Relaxed structures: Fm-3m PbS(100) on Fm-3m BaO(100)

4 cells of PbS(100) on 5 of BaO(100), with [01-1] along [01-3]; the film is strained by +3.8% and +3.8% in the plane and −1.1% along its normal. The learned potential PET-MAD placed the film on the substrate, for up to three pairs of terminations. DFT then relaxed up to 6 Å on each side of the interface, with the rest of the substrate held and the rest of the film rigid, and the same atoms of each slab alone.

The interface (35 Ba, 35 O, 32 Pb and 32 S atoms), relaxed in r2SCAN+rVV10:
134
Lattice="3.9007 7.8013 0 -7.8013 3.9007 0 0 0 53.76" pbc="T T F"
Ba -3.901 3.9 6.751
Ba 0 3.9 6.751
Ba -3.901 7.8 6.751
Ba -0.001 7.8 6.751
Ba 3.9 7.8 6.751
O -1.955 1.942 6.889
O -5.856 5.843 6.889
O -1.955 5.843 6.889
O 1.946 5.843 6.889
O -1.955 9.743 6.889
O -0.007 0.004 9.423
O -3.908 3.905 9.423
O -0.007 3.905 9.423
O -3.908 7.806 9.423
O -0.007 7.806 9.423
Ba -1.947 1.954 9.481
Ba -5.848 5.855 9.481
Ba -1.947 5.855 9.481
Ba 1.953 5.855 9.481
Ba -1.947 9.755 9.481
Ba 0 0 12.261
O -1.95 1.95 12.261
Ba -3.901 3.901 12.261
Ba 0 3.901 12.261
O -5.851 5.851 12.261
O -1.95 5.851 12.261
O 1.95 5.851 12.261
Ba -3.901 7.801 12.261
Ba 0 7.801 12.261
O -1.95 9.752 12.261
O 0 0 15.019
Ba -1.95 1.95 15.019
O -3.901 3.901 15.019
O 0 3.901 15.019
Ba -5.851 5.851 15.019
Ba -1.95 5.851 15.019
Ba 1.95 5.851 15.019
O -3.901 7.801 15.019
O 0 7.801 15.019
Ba -1.95 9.752 15.019
Ba 0 0 17.778
O -1.95 1.95 17.778
Ba -3.901 3.901 17.778
Ba 0 3.901 17.778
O -5.851 5.851 17.778
O -1.95 5.851 17.778
O 1.95 5.851 17.778
Ba -3.901 7.801 17.778
Ba 0 7.801 17.778
O -1.95 9.752 17.778
Ba -1.949 1.95 20.522
Ba -1.953 5.827 20.501
Ba 1.957 5.872 20.502
O -7.731 3.935 20.599
O -3.969 3.867 20.599
O 0.076 3.869 20.601
Ba -5.843 5.828 20.603
O -3.899 7.801 20.645
O -0.073 7.835 20.601
Ba -1.957 9.775 20.603
O -1.946 1.958 23.038
O -1.942 5.772 22.998
O 1.935 5.942 22.999
Ba 0.059 3.992 23.306
Ba -0.058 7.71 23.303
Ba -3.895 7.797 23.292
Ba -3.711 3.824 23.401
Ba 3.711 7.878 23.399
O -5.785 5.883 23.583
O -2.015 9.728 23.582
Pb -5.411 5.905 25.917
Pb -2.394 9.702 25.914
S 1.756 4.627 26.297
S -1.764 7.08 26.29
S -0.126 1.236 26.447
S -3.779 2.666 26.453
Pb -1.011 3.904 26.679
Pb 1.004 7.79 26.675
Pb 1.975 4.707 29.215
Pb -1.984 7.01 29.211
Pb 0.138 0.954 29.336
Pb -4.058 2.966 29.337
S -0.844 3.896 29.317
S -4.998 5.818 29.308
S 0.849 7.763 29.312
S -2.81 9.764 29.309
S -0.006 0.974 32.275
S -3.907 2.925 32.275
Pb -0.982 3.9 32.275
S 1.944 4.875 32.275
Pb -4.882 5.85 32.275
S -1.957 6.825 32.275
Pb 0.969 7.8 32.275
Pb -2.932 9.751 32.275
Pb -0.006 0.974 35.216
Pb -3.907 2.925 35.216
S -0.982 3.9 35.216
Pb 1.944 4.875 35.216
S -4.882 5.85 35.216
Pb -1.957 6.825 35.216
S 0.969 7.8 35.216
S -2.932 9.751 35.216
S -0.006 0.974 38.157
S -3.907 2.925 38.157
Pb -0.982 3.9 38.157
S 1.944 4.875 38.157
Pb -4.882 5.85 38.157
S -1.957 6.825 38.157
Pb 0.969 7.8 38.157
Pb -2.932 9.751 38.157
Pb -0.006 0.974 41.098
Pb -3.907 2.925 41.098
S -0.982 3.9 41.098
Pb 1.944 4.875 41.098
S -4.882 5.85 41.098
Pb -1.957 6.825 41.098
S 0.969 7.8 41.098
S -2.932 9.751 41.098
S 0.016 0.898 44.236
S -3.885 2.848 44.236
Pb -0.982 3.901 44.201
S 1.966 4.798 44.236
Pb -4.883 5.851 44.201
S -1.934 6.749 44.236
Pb 0.968 7.801 44.201
Pb -2.932 9.752 44.201
S -0.943 3.724 46.948
S -4.844 5.674 46.948
S 1.007 7.624 46.948
S -2.893 9.575 46.948
Pb -0.038 1.099 46.976
Pb -3.938 3.049 46.976
Pb 1.913 4.999 46.976
Pb -1.988 6.95 46.976

The strained slab of Fm-3m PbS(100) alone (32 Pb and 32 S atoms), relaxed in r2SCAN+rVV10:
64
Lattice="3.9007 7.8013 0 -7.8013 3.9007 0 0 0 33.6" pbc="T T F"
Pb -0.898 4.038 6.508
Pb -5.035 5.911 6.508
Pb 0.817 7.862 6.508
Pb -2.847 9.891 6.508
S 0.249 0.888 6.559
S -4.055 2.696 6.556
S 1.797 4.648 6.555
S -1.698 6.737 6.552
Pb -0.048 0.978 9.306
Pb -3.874 2.953 9.308
S -1.045 3.803 9.261
Pb 1.973 4.904 9.307
S -4.764 5.803 9.261
Pb -1.998 6.826 9.306
S 1.095 7.757 9.261
S -2.998 9.655 9.26
S -0.007 0.978 12.392
S -3.908 2.928 12.392
Pb -0.982 3.903 12.392
S 1.943 4.879 12.392
Pb -4.883 5.854 12.392
S -1.958 6.829 12.392
Pb 0.968 7.804 12.392
Pb -2.933 9.754 12.392
Pb -0.007 0.978 15.332
Pb -3.908 2.928 15.332
S -0.982 3.903 15.332
Pb 1.943 4.879 15.332
S -4.883 5.854 15.332
Pb -1.958 6.829 15.332
S 0.968 7.804 15.332
S -2.933 9.754 15.332
S -0.007 0.978 18.273
S -3.908 2.928 18.273
Pb -0.982 3.903 18.273
S 1.943 4.879 18.273
Pb -4.883 5.854 18.273
S -1.958 6.829 18.273
Pb 0.968 7.804 18.273
Pb -2.933 9.754 18.273
Pb -0.007 0.978 21.215
Pb -3.908 2.928 21.215
S -0.982 3.903 21.215
Pb 1.943 4.879 21.215
S -4.883 5.854 21.215
Pb -1.958 6.829 21.215
S 0.968 7.804 21.215
S -2.933 9.754 21.215
Pb -0.983 3.905 24.317
Pb -4.884 5.855 24.317
Pb 0.967 7.805 24.317
Pb -2.933 9.756 24.317
S 0.015 0.901 24.352
S -3.885 2.852 24.352
S 1.966 4.802 24.352
S -1.935 6.753 24.352
Pb -0.039 1.102 27.092
Pb -3.939 3.053 27.092
S -0.944 3.727 27.064
Pb 1.912 5.003 27.092
S -4.845 5.678 27.064
Pb -1.989 6.953 27.092
S 1.006 7.628 27.064
S -2.894 9.578 27.064
